Relaxed crystal structures

La2CoSi (R3m), relaxed in r2SCAN+rVV10:
{"group": "R3m", "cell": {"a": 4.11, "c": 22.121}, "sites": [["La", "3a", 0, 0, 0], ["La", "3a", 0, 0, 0.1691], ["Co", "3a", 0, 0, 0.4131], ["Si", "3a", 0, 0, 0.7525]]}

Ac2CoSi (R3m), relaxed in r2SCAN+rVV10:
{"group": "R3m", "cell": {"a": 4.15, "c": 24.012}, "sites": [["Ac", "3a", 0, 0, 0], ["Ac", "3a", 0, 0, 0.1691], ["Co", "3a", 0, 0, 0.4176], ["Si", "3a", 0, 0, 0.7514]]}

Ac2CoSi (R3m), relaxed in optB86b-vdW:
{"group": "R3m", "cell": {"a": 4.081, "c": 23.851}, "sites": [["Ac", "3a", 0, 0, 0], ["Ac", "3a", 0, 0, 0.1735], ["Co", "3a", 0, 0, 0.4278], ["Si", "3a", 0, 0, 0.7518]]}

Ac2CoGe (R3m), relaxed in r2SCAN+rVV10:
{"group": "R3m", "cell": {"a": 4.238, "c": 23.798}, "sites": [["Ac", "3a", 0, 0, 0], ["Ac", "3a", 0, 0, 0.1697], ["Co", "3a", 0, 0, 0.4171], ["Ge", "3a", 0, 0, 0.7518]]}

Ac2CoSi (P63/mmc), relaxed in r2SCAN+rVV10:
{"group": "P6_3/mmc", "cell": {"a": 4.106, "c": 16.072}, "sites": [["Ac", "4f", "1/3", "2/3", 0.1212], ["Co", "2b", 0, 0, 0.25], ["Si", "2d", "1/3", "2/3", 0.75]]}

Pr2CoSi (R3m), relaxed in r2SCAN+rVV10:
{"group": "R3m", "cell": {"a": 4.037, "c": 22.433}, "sites": [["Pr", "3a", 0, 0, 0], ["Pr", "3a", 0, 0, 0.1716], ["Co", "3a", 0, 0, 0.4178], ["Si", "3a", 0, 0, 0.7536]]}

Ac2CoSi (P-6m2), relaxed in r2SCAN+rVV10:
{"group": "P-6m2", "cell": {"a": 4.137, "c": 16.058}, "sites": [["Ac", "2g", 0, 0, 0.1278], ["Ac", "2i", "2/3", "1/3", 0.3723], ["Co", "1c", "1/3", "2/3", 0], ["Co", "1b", 0, 0, 0.5], ["Si", "1e", "2/3", "1/3", 0], ["Si", "1d", "1/3", "2/3", 0.5]]}

Ba2CoSi (R3m), relaxed in r2SCAN:
{"group": "R3m", "cell": {"a": 4.325, "c": 26.621}, "sites": [["Ba", "3a", 0, 0, 0], ["Ba", "3a", 0, 0, 0.1634], ["Co", "3a", 0, 0, 0.4168], ["Si", "3a", 0, 0, 0.7507]]}

Ca2CoSi (R3m), relaxed in r2SCAN:
{"group": "R3m", "cell": {"a": 3.97, "c": 22.867}, "sites": [["Ca", "3a", 0, 0, 0], ["Ca", "3a", 0, 0, 0.1714], ["Co", "3a", 0, 0, 0.419], ["Si", "3a", 0, 0, 0.7525]]}

KCoGa2 (Cmme), relaxed in r2SCAN:
{"group": "Cmme", "cell": {"a": 5.192, "b": 6.346, "c": 12.689}, "sites": [["K", "4g", 0, 0.25, 0.1626], ["Co", "4g", 0, 0.25, 0.4986], ["Ga", "8l", 0.25, 0, 0.3869]]}

La2CoSi (P63/mmc), relaxed in r2SCAN:
{"group": "P6_3/mmc", "cell": {"a": 4.101, "c": 15.348}, "sites": [["La", "4f", "1/3", "2/3", 0.1265], ["Co", "2b", 0, 0, 0.25], ["Si", "2d", "1/3", "2/3", 0.75]]}

Ac2CoSi (P-3m1), relaxed in r2SCAN+rVV10:
{"group": "P-3m1", "cell": {"a": 4.12, "c": 16.013}, "sites": [["Ac", "2d", "1/3", "2/3", 0.1214], ["Ac", "2d", "1/3", "2/3", 0.3775], ["Co", "2c", 0, 0, 0.2516], ["Si", "2d", "1/3", "2/3", 0.751]]}
